Relaxed structures: In0.1875Al0.125Ga0.6875As/In0.125Al0.5Ga0.375As0.8125Sb0.1875 on GaAs(001)

Each layer is strained to the substrate's lattice, and an alloy is one quasirandom cell.

Bulk In0.125Al0.5Ga0.375As0.8125Sb0.1875, strained in its (001) plane (8 Al, 13 As, 6 Ga, 2 In and 3 Sb atoms), relaxed in r2SCAN+rVV10:
32
Lattice="7.9917 0 0 0 7.9917 0 0 0 11.8844" pbc="T T T"
Al 0.085 4.011 0.627
Al 3.88 4.11 0.737
Al 0.006 7.962 0.73
In 4.01 7.911 0.836
As 1.96 4.041 2.209
Sb 6.001 4.029 2.205
As 1.877 7.962 2.309
As 6.129 7.951 2.326
Al 1.908 2.03 3.623
Ga 6.078 1.942 3.721
Ga 1.984 5.976 3.746
Ga 6 6.038 3.828
Sb 3.98 1.974 5.227
As 0.028 2.099 5.157
As 0.017 5.904 5.165
As 3.979 6.006 5.245
Al 0.003 4.016 6.661
In 0.013 7.983 6.67
Ga 3.999 4.069 6.761
Ga 3.986 7.905 6.793
As 1.952 4.025 8.145
As 6.042 4.024 8.146
As 2.05 7.957 8.25
As 5.944 7.958 8.252
Al 1.902 2.006 9.551
Al 6.098 2.021 9.576
Al 1.977 5.977 9.645
Ga 6.013 5.96 9.671
As 3.977 5.927 11.042
As 0.018 1.969 11.122
Sb 3.987 2.078 11.062
As 0.017 6.011 11.112

A superlattice of the two layers (14 Al, 43 As, 26 Ga, 8 In and 5 Sb atoms), relaxed in r2SCAN:
96
Lattice="7.9917 0 0 0 7.9917 0 0 0 35.2645" pbc="T T T"
In 0.031 0.026 0.741
Ga 0.003 3.996 0.7
Ga 3.997 4.069 0.759
In 3.969 7.898 0.821
As 1.972 4.016 2.169
As 6.023 4.017 2.163
As 1.975 7.985 2.426
As 6.019 7.986 2.372
Ga 1.983 2.07 3.679
Ga 6.009 2.057 3.662
Ga 1.952 5.933 3.709
Ga 6.04 5.945 3.686
As 3.999 2.109 5.04
As 4.001 5.891 5.032
As 7.988 2.019 5.128
As 7.985 5.982 5.17
In 3.995 0 6.548
Ga 3.999 4.004 6.539
Al 7.99 0.012 6.575
Ga 7.99 3.991 6.566
As 2.006 3.989 7.957
As 5.987 3.996 7.956
As 1.908 0.002 8.092
As 6.079 0.004 8.091
Al 1.989 2.043 9.433
Ga 6 2.053 9.431
Ga 1.987 5.941 9.429
Ga 6.002 5.943 9.426
As 3.996 2.097 10.825
As 7.99 2.111 10.837
As 3.998 5.905 10.828
As 7.986 5.891 10.84
In 7.967 0.006 12.339
In 4.012 0.008 12.351
Ga 3.996 3.997 12.354
Ga 7.988 3.999 12.356
As 1.984 3.999 13.785
As 6.004 3.998 13.794
As 1.988 0.011 13.933
As 5.995 0.008 13.998
Ga 1.983 5.978 15.249
Ga 1.969 2.028 15.264
Ga 6.013 2.056 15.31
Ga 6.003 5.944 15.294
As 3.969 2.085 16.649
As 3.972 5.917 16.649
As 0.018 5.995 16.712
As 0.017 2.001 16.762
Al 0.096 4.024 18.131
Al 3.881 3.999 18.109
In 4.004 0.007 18.21
Al 0.007 7.964 18.189
As 2.001 4.018 19.643
Sb 5.973 4.013 19.629
As 1.897 7.974 19.729
As 6.107 7.966 19.74
Al 1.91 2.023 21.059
Ga 2.013 5.976 21.148
Ga 6.085 1.941 21.153
Ga 5.974 6.04 21.228
As 0.016 5.899 22.54
Sb 3.984 1.971 22.649
As 0.031 2.096 22.584
As 3.98 6.008 22.669
Al 0.004 4.026 24.064
In 0.013 7.965 24.069
Ga 4 4.067 24.172
Ga 3.987 7.905 24.207
As 6.044 4.025 25.549
As 1.951 4.026 25.55
As 2.05 7.952 25.651
As 5.946 7.952 25.653
Al 1.904 2.001 26.946
Al 6.096 2.016 26.968
Al 1.983 5.977 27.046
Ga 6.009 5.959 27.069
As 3.977 5.926 28.446
As 0.017 1.955 28.502
Sb 3.988 2.076 28.46
As 0.016 6.018 28.494
Al 0.083 4.005 29.859
Al 3.883 4.11 30.022
Al 0.004 7.958 30.005
In 4.011 7.911 30.126
As 1.932 4.034 31.45
Sb 6.029 4.021 31.455
As 6.138 7.94 31.61
As 1.867 7.952 31.586
Al 1.888 2.038 32.87
Ga 6.105 1.946 32.983
Ga 1.949 5.947 33.003
Ga 6.037 6.01 33.099
Sb 3.974 2.049 34.42
As 0.038 2.091 34.442
As 3.973 5.919 34.425
As 0.023 5.921 34.497
